Relaxed surfaces of PbCeN (P4/nmm)

Miller indices refer to the conventional cell with roughly a = 4.1 Å, c = 8.1 Å. A slab's termination, or an adsorbate's site, needn't be the most stable one. Unless it was free, the lattice is the bulk crystal's, which may come from another functional.

A (001) slab (4 Ce, 4 N and 4 Pb atoms), relaxed in r2SCAN with the first 6 atoms held:
12
Lattice="4.0795 0 0 0 4.0795 0 0 0 29.5584" pbc="T T F"
Pb 3.06 3.06 12.216
Pb 1.02 1.02 13.61
Ce 3.06 3.06 15.949
N 3.06 1.02 16.992
N 1.02 3.06 16.992
Ce 1.02 1.02 18.036
Ce 3.06 3.06 7.879
N 3.06 1.02 8.828
N 1.02 3.06 8.828
Ce 1.02 1.02 9.954
Pb 3.06 3.06 20.368
Pb 1.02 1.02 21.965

A (102) slab (10 Ce, 10 N and 10 Pb atoms), relaxed in r2SCAN:
30
Lattice="4.0795 0 0 0 11.5383 0 0 0 28.5606" pbc="T T F"
N 1.02 9.234 7.921
Pb 1.02 1.512 8.227
Pb 3.06 3.803 8.518
Ce 3.06 9.942 8.519
Ce 1.02 7.102 8.58
N 3.06 7.837 9.23
N 1.02 6.485 10.725
Pb 3.06 1.371 10.84
Ce 1.02 4.297 11.447
Ce 3.06 7.214 11.492
Pb 1.02 10.41 11.609
N 3.06 5.076 12.202
N 1.02 3.626 13.612
Pb 3.06 9.86 14.051
Ce 1.02 1.413 14.202
Ce 3.06 4.355 14.359
Pb 1.02 7.447 14.51
N 3.06 2.142 14.949
N 1.02 0.692 16.358
Pb 3.06 6.896 16.952
Ce 3.06 1.471 17.114
Ce 1.02 10.092 17.068
Pb 1.02 4.397 17.72
N 3.06 10.822 17.836
N 1.02 9.47 19.33
Pb 1.02 1.965 20.042
Ce 1.02 7.364 20.042
Ce 3.06 10.204 19.98
Pb 3.06 4.256 20.334
N 3.06 8.073 20.639

A (101) slab (8 Ce, 8 N and 8 Pb atoms), relaxed in r2SCAN:
24
Lattice="4.0795 0 0 0 9.1217 0 0 0 28.9741" pbc="T T F"
N 1.02 7.497 8.102
Pb 1.02 2.232 8.341
Ce 3.06 8.365 8.451
Ce 1.02 5.724 9.454
N 3.06 6.646 9.845
Pb 3.06 2.911 10.541
Pb 1.02 0.487 11.147
N 1.02 5.879 11.739
Ce 3.06 6.806 12.181
Ce 1.02 4.036 13.131
Pb 3.06 1.01 13.648
N 3.06 5.028 13.586
Pb 1.02 8.11 15.326
N 1.02 4.093 15.388
Ce 3.06 5.085 15.843
Ce 1.02 2.315 16.793
N 3.06 3.242 17.235
Pb 3.06 8.634 17.827
Pb 1.02 6.21 18.433
N 1.02 2.475 19.129
Ce 3.06 3.397 19.52
Ce 1.02 0.756 20.523
Pb 3.06 6.889 20.633
N 3.06 1.624 20.872

A (201) slab (12 Ce, 12 N and 12 Pb atoms), relaxed in r2SCAN with the first 14 atoms held:
36
Lattice="4.0795 0 0 0 16.8194 0 0 0 27.7912" pbc="T T F"
Pb 1.02 2.045 11.748
Pb 3.06 11.806 12.086
Ce 1.02 5.666 12.653
N 3.06 6.678 12.906
N 1.02 15.088 12.906
Ce 3.06 16.1 13.159
Pb 1.02 9.96 13.727
Pb 3.06 2.902 14.065
Ce 1.02 13.581 14.632
N 1.02 6.183 14.885
N 3.06 14.593 14.885
Ce 3.06 7.196 15.138
Pb 1.02 1.055 15.705
Pb 3.06 10.817 16.043
Pb 1.02 2.939 8.363
Ce 1.02 6.574 8.775
N 3.06 7.349 8.943
N 1.02 16.019 9.064
Ce 3.06 0.12 9.242
Pb 1.02 10.844 10.016
Pb 3.06 4.078 10.328
Ce 1.02 14.507 10.697
N 1.02 7.112 10.876
N 3.06 15.513 10.919
Ce 3.06 8.143 11.114
Ce 1.02 4.718 16.678
N 3.06 5.75 16.915
N 1.02 14.168 16.872
Ce 3.06 15.174 17.095
Pb 1.02 8.783 17.463
Pb 3.06 2.018 17.775
Ce 1.02 12.741 18.549
N 3.06 13.662 18.727
N 1.02 5.512 18.848
Ce 3.06 6.288 19.017
Pb 3.06 9.922 19.428

A (111) slab (10 Ce, 10 N and 10 Pb atoms), relaxed in r2SCAN:
30
Lattice="5.7693 0 0 2.8847 8.6536 0 0 0 28.4826" pbc="T T F"
Ce 2.885 8.194 8.128
Pb 2.885 1.722 8.604
N 4.203 6.852 8.885
N 7.336 6.852 8.885
Pb 5.77 3.043 9.166
Ce 2.885 5.257 9.826
Ce 5.769 7.213 10.439
Pb 5.769 0.768 11.313
N 4.321 5.746 11.517
N 7.218 5.746 11.517
Pb 2.885 2.131 11.691
Ce 5.769 4.312 12.53
Ce 2.885 6.27 13.222
Pb 5.769 8.499 13.957
N 4.322 4.807 14.241
N 7.217 4.807 14.241
Pb 5.769 1.116 14.525
Ce 2.885 3.344 15.26
Ce 5.769 5.302 15.953
Pb 2.885 7.483 16.791
N 1.448 3.868 16.965
N 4.321 3.868 16.965
Pb 2.885 0.193 17.169
Ce 5.769 2.401 18.044
Ce 2.885 4.357 18.656
Pb 5.769 6.571 19.316
N 1.567 2.762 19.598
N 4.202 2.762 19.598
Pb 2.884 7.892 19.879
Ce 2.885 1.42 20.354

A (301) slab (16 Ce, 16 N and 16 Pb atoms), relaxed in r2SCAN with the first 18 atoms held:
48
Lattice="4.0795 0 0 0 24.8134 0 0 0 25.8692" pbc="T T F"
Ce 1.02 22.946 11.086
N 3.06 23.975 11.258
Pb 3.06 12.256 11.372
Pb 1.02 2.498 11.814
N 1.02 15.592 11.929
Ce 3.06 16.622 12.1
Ce 1.02 6.18 12.428
N 3.06 7.209 12.599
Pb 3.06 20.303 12.714
Pb 1.02 10.546 13.155
N 1.02 23.64 13.27
Ce 3.06 24.669 13.442
Ce 1.02 14.227 13.769
N 3.06 15.257 13.941
Pb 3.06 3.537 14.055
Pb 1.02 18.593 14.497
N 1.02 6.874 14.611
Ce 3.06 7.903 14.783
N 1.02 16.346 8.026
Ce 3.06 17.184 8.187
Pb 1.02 3.183 8.299
Ce 1.02 6.798 8.48
N 3.06 7.579 8.595
Pb 3.06 20.745 9.048
Ce 3.06 0.422 9.447
Pb 1.02 11.153 9.368
N 1.02 24.362 9.363
Ce 1.02 14.836 9.779
N 3.06 15.82 9.89
Pb 3.06 4.416 10.217
N 1.02 7.496 10.542
Pb 1.02 18.985 10.476
Ce 3.06 8.535 10.694
Ce 1.02 22.314 15.176
N 3.06 23.353 15.327
Pb 3.06 11.863 15.393
Pb 1.02 1.62 15.652
N 1.02 15.029 15.98
Ce 3.06 16.013 16.09
Ce 1.02 5.614 16.422
N 3.06 6.486 16.506
Pb 3.06 19.695 16.502
Pb 1.02 10.104 16.822
N 1.02 23.27 17.275
Ce 3.06 24.051 17.389
Pb 3.06 2.852 17.57
Ce 1.02 13.665 17.683
N 3.06 14.503 17.843

A (301) slab (16 Ce, 16 N and 16 Pb atoms), relaxed in r2SCAN with the first 20 atoms held:
48
Lattice="4.0795 0 0 0 24.8134 0 0 0 27.2105" pbc="T T F"
Pb 3.06 12.256 11.372
Pb 1.02 2.498 11.814
N 1.02 15.592 11.929
Ce 3.06 16.622 12.1
Ce 1.02 6.18 12.428
N 3.06 7.209 12.599
Pb 3.06 20.303 12.714
Pb 1.02 10.546 13.155
N 1.02 23.64 13.27
Ce 3.06 24.669 13.442
Ce 1.02 14.227 13.769
N 3.06 15.257 13.941
Pb 3.06 3.537 14.055
Pb 1.02 18.593 14.497
N 1.02 6.874 14.611
Ce 3.06 7.903 14.783
Ce 1.02 22.275 15.11
N 3.06 23.304 15.282
Pb 3.06 11.585 15.397
Pb 1.02 1.827 15.838
Pb 1.02 3.12 8.376
Ce 1.02 6.78 8.494
N 3.06 7.572 8.597
Pb 1.02 11.175 9.363
N 1.02 24.261 9.363
Ce 3.06 0.385 9.468
Ce 1.02 14.858 9.882
N 3.06 15.664 9.991
Pb 3.06 4.416 10.239
N 1.02 7.493 10.544
Ce 3.06 8.537 10.698
Pb 1.02 19.154 10.814
Ce 1.02 22.896 11.116
N 3.06 23.903 11.255
N 1.02 14.993 15.956
Ce 3.06 16.001 16.095
Pb 3.06 19.742 16.397
Ce 1.02 5.546 16.513
N 3.06 6.59 16.667
Pb 1.02 9.667 16.972
N 1.02 23.233 17.22
Ce 3.06 24.039 17.329
Ce 1.02 13.698 17.742
Pb 3.06 2.908 17.847
N 3.06 14.636 17.847
N 1.02 6.512 18.614
Ce 3.06 7.303 18.717
Pb 3.06 10.963 18.834

A (103) slab (10 Ce, 10 N and 10 Pb atoms), relaxed in r2SCAN with the first 11 atoms held:
30
Lattice="4.0795 0 0 0 14.7087 0 0 0 26.3425" pbc="T T F"
Ce 3.06 5.953 11.501
N 3.06 3.677 11.764
Pb 1.02 8.947 12.316
Pb 3.06 11.418 12.344
N 1.02 1.98 12.895
Ce 1.02 14.412 13.158
Ce 3.06 2.558 13.764
N 3.06 0.282 14.027
Pb 1.02 5.553 14.578
Pb 3.06 8.023 14.607
N 1.02 13.294 15.158
Pb 1.02 0.262 7.487
Pb 3.06 2.611 7.976
N 1.02 8.707 8.493
Ce 1.02 6.48 8.653
Ce 3.06 9.267 9.229
N 3.06 7.034 9.425
Pb 1.02 12.409 9.911
Pb 3.06 0.218 10.139
N 1.02 5.39 10.591
Ce 1.02 3.078 10.9
Ce 1.02 11.037 15.392
Ce 3.06 13.933 15.988
N 3.06 11.617 16.394
Pb 1.02 2.098 16.835
Pb 3.06 4.416 17.026
N 1.02 9.769 17.398
Ce 1.02 7.485 17.569
Ce 3.06 10.234 18.179
N 3.06 8.051 18.33

A (213) slab (14 Ce, 14 N and 14 Pb atoms), relaxed in r2SCAN with the first 16 atoms held:
42
Lattice="9.1221 0 0 -1.8244 9.8244 0 0 0 25.7802" pbc="T T F"
N 7.754 4.828 10.996
Pb 6.842 1.003 11.366
Pb 2.281 9.161 11.384
N 1.368 5.336 11.754
Ce -0.456 6.711 11.93
Ce 5.929 4.469 12.335
N 4.105 5.844 12.511
Pb 0.456 0.353 12.9
Pb 3.193 2.019 12.881
N 6.842 6.353 13.269
Ce 5.017 7.727 13.445
Ce 2.281 5.486 13.85
N 0.456 6.861 14.026
Pb 5.929 1.37 14.415
Pb -0.456 3.035 14.396
N 3.193 7.369 14.784
Ce 7.517 1.555 8.023
N 5.889 2.849 8.05
Pb 3.305 9.004 8.379
Pb 0.712 7.442 8.692
N 8.457 3.21 8.765
Ce 6.852 4.728 8.951
Ce 4.104 2.535 9.367
N 2.427 3.825 9.593
Pb 1.218 0.131 9.716
Pb 5.945 8.174 9.911
N 5.054 4.364 10.233
Ce 3.18 5.74 10.439
Ce 0.529 3.458 10.7
Ce 1.295 8.739 15.08
Ce 7.766 6.457 15.341
N 5.893 7.833 15.547
Pb 5.001 4.023 15.869
Pb 2.431 2.241 16.064
N -0.602 8.372 16.188
Ce 6.843 9.662 16.413
Ce 4.094 7.469 16.829
N 2.489 8.987 17.015
Pb 1.113 4.755 17.088
Pb 7.642 3.193 17.401
N 5.057 9.348 17.73
Ce 5.254 0.818 17.757

A (103) slab (20 Ce, 20 N and 20 Pb atoms), relaxed in r2SCAN with the first 24 atoms held:
60
Lattice="8.1591 0 0 0 14.7087 0 0 0 26.8941" pbc="T T F"
Ce 3.06 5.953 11.501
Ce 7.139 5.953 11.501
N 3.06 3.677 11.764
N 7.139 3.677 11.764
Pb 1.02 8.947 12.316
Pb 5.099 8.947 12.316
Pb 3.06 11.418 12.344
Pb 7.139 11.418 12.344
N 1.02 1.98 12.895
N 5.099 1.98 12.895
Ce 1.02 14.412 13.158
Ce 5.099 14.412 13.158
Ce 3.06 2.558 13.764
Ce 7.139 2.558 13.764
N 3.06 0.282 14.027
N 7.139 0.282 14.027
Pb 1.02 5.553 14.578
Pb 5.099 5.553 14.578
Pb 3.06 8.023 14.607
Pb 7.139 8.023 14.607
N 1.02 13.294 15.158
N 5.099 13.294 15.158
Ce 1.02 11.018 15.421
Ce 5.099 11.018 15.421
Pb 1.02 0.1 7.362
Pb 2.626 2.748 7.867
Pb 7.572 2.748 7.867
N 1.02 8.69 8.492
N 5.099 8.676 8.477
Ce 5.099 6.464 8.639
Ce 1.02 6.435 8.656
Ce 3.057 9.246 9.216
Ce 7.142 9.246 9.216
N 3.063 7.012 9.421
N 7.136 7.012 9.421
Pb 1.02 12.473 9.924
Pb 3.074 0.238 9.963
Pb 7.125 0.238 9.963
Pb 5.099 12.36 9.958
N 1.02 5.414 10.635
N 5.099 5.361 10.582
Ce 1.02 3.092 10.934
Ce 5.099 3.073 10.896
Ce 3.088 13.89 16.018
Ce 7.111 13.89 16.018
N 3.051 11.585 16.298
N 7.148 11.585 16.298
Pb 1.02 2.796 16.635
Pb 5.099 1.998 16.863
Pb 3.397 4.614 17.224
Pb 6.801 4.614 17.224
N 5.099 9.913 17.446
N 1.02 9.975 17.531
Ce 1.02 7.735 17.719
Ce 5.099 7.691 17.691
Ce 3.098 10.508 18.277
Ce 7.101 10.508 18.277
N 3.057 8.267 18.431
N 7.142 8.267 18.431
Pb 5.099 13.395 18.658

A (100) slab (8 Ce, 8 N and 8 Pb atoms), relaxed in r2SCAN:
24
Lattice="4.0795 0 0 0 8.1586 0 0 0 29.8584" pbc="T T F"
Ce 3.06 7.019 7.906
N 1.02 7.829 7.872
Pb 3.06 3.473 8.323
Ce 1.02 0.952 9.794
N 3.06 8.045 9.816
Pb 1.02 4.992 10.054
Pb 3.06 3.208 11.754
N 1.02 -0.001 11.879
Ce 3.06 7.082 11.918
Pb 1.02 4.683 13.819
N 3.06 0.008 13.92
Ce 1.02 1.045 13.903
N 1.02 8.151 15.938
Pb 3.06 3.475 16.039
Ce 3.06 7.114 15.956
Ce 1.02 1.076 17.94
N 3.06 0.001 17.98
Pb 1.02 4.95 18.105
Pb 3.06 3.166 19.805
N 1.02 0.113 20.042
Ce 3.06 7.207 20.064
Pb 1.02 4.686 21.535
N 3.06 0.329 21.986
Ce 1.02 1.139 21.953
